Relaxed structures: Sr3Bi2

The amount of Te in Sr3Bi2 was varied, by putting it in place of one Bi atom in cells of 30 and 15 atoms. In each cell the atoms and the lattice relaxed.

Sr3Bi2 (R-3), relaxed in HSE06:
{"group": "R-3", "cell": {"a": 9.933, "c": 21.287}, "sites": [["Bi", "18f", 0.0122, 0.377, 0.5799], ["Sr", "3a", 0, 0, 0], ["Sr", "6c", 0, 0, 0.1798], ["Sr", "18f", 0.0058, 0.2859, 0.4104]]}

Te substituting for Bi in Sr3Bi2 (R-3), 8.33% Te, spin-polarized, relaxed in r2SCAN:
30
Lattice="4.9529 -8.5754 -0.0033 4.9523 8.5751 -0.0103 -0.0193 5.7112 14.1581" pbc="T T T"
Sr 3.508 -5.258 1.617
Sr 3.582 -0.425 1.629
Sr 7.751 -2.9 1.706
Bi 6.861 0.267 1.783
Bi 1.768 2.505 1.808
Bi 6.198 5.794 1.776
Sr 4.957 2.843 3.257
Sr 4.946 8.572 3.793
Bi 3.182 0.352 5.249
Bi 7.983 2.582 5.213
Bi 3.669 5.632 5.262
Sr 1.36 3.266 5.435
Sr 6.385 -0.457 5.459
Sr 7.088 5.756 5.457
Sr 4.93 2.852 7.106
Sr 8.59 2.351 8.664
Sr 2.681 -0.044 8.786
Sr 3.571 6.264 8.79
Bi 6.17 0.118 8.917
Bi 1.928 3.187 8.91
Bi 6.741 5.256 8.938
Sr 4.964 -2.83 10.301
Sr 4.921 2.85 10.909
Bi 3.771 -0.109 12.328
Bi 2.95 5.333 12.334
Te 8.084 3.319 12.379
Sr 6.199 6.305 12.436
Sr 2.3 8.582 12.449
Sr 6.296 10.823 12.425
Sr 4.944 -2.843 14.133

Te substituting for Bi in Sr3Bi2 (R-3), 8.33% Te, spin-polarized, relaxed in PBEsol:
30
Lattice="4.9078 -8.496 -0.001 4.9061 8.495 -0.0115 -0.0183 5.655 13.8535" pbc="T T T"
Sr 3.493 -5.188 1.602
Sr 3.56 -0.446 1.609
Sr 7.652 -2.873 1.66
Bi 6.124 5.746 1.749
Bi 6.813 0.276 1.755
Bi 1.755 2.461 1.778
Sr 4.907 2.818 3.164
Sr 4.898 8.49 3.734
Bi 3.147 0.369 5.127
Bi 7.895 2.54 5.099
Bi 3.653 5.572 5.137
Sr 6.309 -0.478 5.325
Sr 1.334 3.262 5.312
Sr 7.05 5.696 5.321
Sr 4.89 2.824 6.951
Sr 8.518 2.307 8.511
Sr 2.635 -0.041 8.592
Sr 3.55 6.221 8.594
Bi 6.093 0.116 8.739
Bi 1.926 3.17 8.733
Bi 6.681 5.194 8.75
Sr 4.913 -2.812 10.063
Sr 4.886 2.825 10.693
Bi 3.745 -0.113 12.053
Te 8.02 3.289 12.085
Bi 2.919 5.277 12.056
Sr 6.147 6.243 12.173
Sr 2.283 8.499 12.187
Sr 6.235 10.718 12.164
Sr 4.898 -2.824 13.833

Te substituting for Bi in Sr3Bi2 (R-3), 8.33% Te, spin-polarized, relaxed in HSE06:
30
Lattice="4.952 -8.5758 -0.003 4.9539 8.5769 -0.0103 -0.018 5.7117 14.1257" pbc="T T T"
Sr 3.514 -5.251 1.617
Sr 3.585 -0.432 1.628
Sr 7.741 -2.897 1.697
Bi 6.869 0.276 1.783
Bi 1.771 2.498 1.808
Bi 6.191 5.799 1.777
Sr 4.956 2.846 3.245
Sr 4.948 8.574 3.789
Bi 3.18 0.362 5.235
Bi 7.977 2.577 5.198
Bi 3.68 5.631 5.247
Sr 6.38 -0.463 5.442
Sr 1.358 3.277 5.42
Sr 7.1 5.755 5.442
Sr 4.932 2.854 7.089
Sr 8.592 2.342 8.65
Sr 2.673 -0.039 8.766
Sr 3.579 6.269 8.769
Bi 6.161 0.119 8.903
Bi 1.933 3.197 8.895
Bi 6.745 5.252 8.924
Sr 4.963 -2.832 10.272
Sr 4.926 2.851 10.889
Bi 3.781 -0.11 12.295
Te 8.084 3.323 12.346
Bi 2.947 5.323 12.301
Sr 6.2 6.315 12.408
Sr 2.307 8.577 12.42
Sr 6.293 10.822 12.398
Sr 4.943 -2.844 14.101

Te substituting for Bi in Sr3Bi2 (R-3), 16.7% Te, spin-polarized, relaxed in r2SCAN:
15
Lattice="4.9114 2.8412 7.0375 -4.9579 2.8434 7.0697 -0.0213 -5.7085 7.0634" pbc="T T T"
Sr -0.03 -0.007 3.803
Sr -0.019 -5.689 7.075
Sr -1.333 2.306 8.654
Sr -1.381 -2.3 8.76
Sr 2.629 -0.041 8.835
Bi 1.896 3.179 8.826
Bi 1.797 -3.307 8.891
Bi -3.783 0.081 8.851
Bi -2.005 -3.249 12.299
Bi 3.743 -0.091 12.314
Sr 1.233 -2.272 12.406
Sr -2.671 -0.01 12.441
Sr 1.311 2.24 12.413
Te -1.862 3.283 12.361
Sr -0.021 0.001 17.327

Te substituting for Bi in Sr3Bi2 (R-3), 16.7% Te, spin-polarized, relaxed in PBEsol:
15
Lattice="4.8662 2.8108 6.8895 -4.9124 2.8158 6.92 -0.0188 -5.6572 6.9173" pbc="T T T"
Sr -0.022 -0.006 3.74
Sr -0.017 -5.643 6.926
Sr -1.315 2.272 8.495
Sr -1.361 -2.267 8.577
Sr 2.594 -0.045 8.625
Bi 1.775 -3.289 8.713
Bi -3.756 0.087 8.683
Bi 1.892 3.15 8.66
Bi -1.991 -3.22 12.031
Bi 3.71 -0.103 12.041
Te -1.83 3.255 12.072
Sr 1.223 -2.256 12.155
Sr -2.643 -0.011 12.182
Sr 1.297 2.212 12.155
Sr -0.029 -0.008 16.951

Te substituting for Bi in Sr3Bi2 (R-3), 16.7% Te, spin-polarized, relaxed in HSE06:
15
Lattice="4.9148 2.8421 7.0255 -4.9591 2.8453 7.0557 -0.0193 -5.7131 7.0511" pbc="T T T"
Sr -0.025 -0.008 3.801
Sr -0.019 -5.694 7.063
Sr -1.332 2.307 8.629
Sr -1.379 -2.302 8.743
Sr 2.634 -0.042 8.816
Bi -3.782 0.085 8.84
Bi 1.9 3.178 8.819
Bi 1.797 -3.313 8.881
Bi -2.005 -3.249 12.267
Bi 3.745 -0.096 12.288
Te -1.856 3.283 12.336
Sr 1.238 -2.276 12.39
Sr -2.675 -0.011 12.421
Sr 1.314 2.245 12.393
Sr -0.02 -0.001 17.289
